Crystal record: Ca3SeO6 (R-3)

Ca3SeO6 was modelled from Ba3SeO6 (R-3; itself a constructed crystal) by replacing Ba by Ca.

HSE06: hybrid DFT (VASP), gave the structure
r2SCAN: meta-GGA DFT (VASP), relaxed for itself
SevenNet-l3i5: machine-learned potential, relaxed for itself
SCAN+rVV10: meta-GGA DFT (VASP), relaxed for itself

Computing times, on virtual CPUs of a shared Intel Xeon server
Method | k-points | One run
HSE06 (VASP) | 3×3×3 | 4.8 min on 4 CPUs
r2SCAN (VASP) | 5×5×5 | 3.2 min on 1 CPU
SCAN+rVV10 (VASP) | 5×5×5 | 3.7 min on 1 CPU
r2SCAN+rVV10 (VASP) | 5×5×5 | 3.2 min on 2 CPUs
DD-r2SCANH (VASP) | 3×3×3 | 2.9 min on 6 CPUs
HSE06+BSE (VASP) | 5×5×5 | 13 min on 16 CPUs
SevenNet-l3i5 | n/a | under 1 s on 1 CPU
One run is the wall time to compute the 10-atom cell from scratch, at fixed geometry with those k-points, plus any analysis of its bands, orbitals and charges, which differs between methods. One run of DD-r2SCANH (VASP) leaves out the run for its permittivity. Semilocal runs correct the energies, forces and stresses of HSE06 (VASP) for a coarse k-mesh, and a single run's time leaves them out. The time of a method with +BSE in its name includes its semilocal bands and screening, but not the run whose gap it borrows.

SCAN+rVV10 is the meta-GGA SCAN with nonlocal correlation for dispersion forces. SCAN+rVV10 typically makes a semiconductor's gap 0.8 eV too narrow. The HSE06 k-mesh is coarse, which can put its gap about 0.05 eV off.

The crystal is trigonal, R-3 (No. 148, hexagonal axes), with a = 5.644 Å, c = 13.271 Å. Its sites are O 18f (0.0524, 0.4383, 0.2451); Se 3b (0, 0, 1/2); Ca 3a (0, 0, 0), 6c (0, 0, 0.2639). Ca has 6 O at 2.27 to 2.55 Å; Se has 6 O at 1.79 Å.

At 0 K, PBEsol in the program VASP finds no imaginary vibration at the zone centre.

Property | Method and value
Band gap (eV) | HSE06 gives 5.07, r2SCAN gives 3.62, SCAN+rVV10 gives 3.53
Formation energy (eV/atom) | HSE06 gives −2.221, r2SCAN gives −2.387, SevenNet-l3i5 gives −2.144, SCAN+rVV10 gives −2.481
Volume per atom (Å³) | HSE06 gives 12.20, r2SCAN gives 12.26, SevenNet-l3i5 gives 12.75, SCAN+rVV10 gives 12.12
Bulk modulus (GPa) | SevenNet-l3i5 gives 106
Harmonic-mean electron mass (m_e) | HSE06 gives 0.598, r2SCAN gives 0.689
Harmonic-mean hole mass (m_e) | HSE06 gives 2.26, r2SCAN gives 2.32, SCAN+rVV10 gives 2.30
Shear modulus (GPa) | SevenNet-l3i5 gives 48
Debye temperature from elasticity (K) | SevenNet-l3i5 gives 505
Highest TO phonon at Γ (cm⁻¹) | SevenNet-l3i5 gives 678

In HSE06 the gap is indirect; the conduction edge is mainly O p and Se s. Local-orbital WC in the program SIESTA disagrees on the band gap, giving 2.22 eV. Excitons were added by the Bethe-Salpeter equation (HSE06+BSE, in VASP), on r2SCAN bands moved rigidly to the gap of HSE06. In tests, such excitons' binding energies lay 10 to 90% above those of published calculations. The ions are held still. In a polar crystal their screening weakens the real binding, at times severalfold if it is well under 1 eV. The equation's k-mesh and limited bands can put its refractive index 5% off, or 10% near the absorption edge. HSE06's gap is often 1 to 3 eV too narrow in a wide-gap crystal, and about 1 eV in a thin film, which puts the excitons too low by as much, and an index up to 15% too high. In HSE06+BSE, the lowest direct exciton's binding energy is 1.66 eV and the mean refractive index at 589 nm is 1.93. The binding energy counts from the smallest direct gap, and that exciton is dark or weak.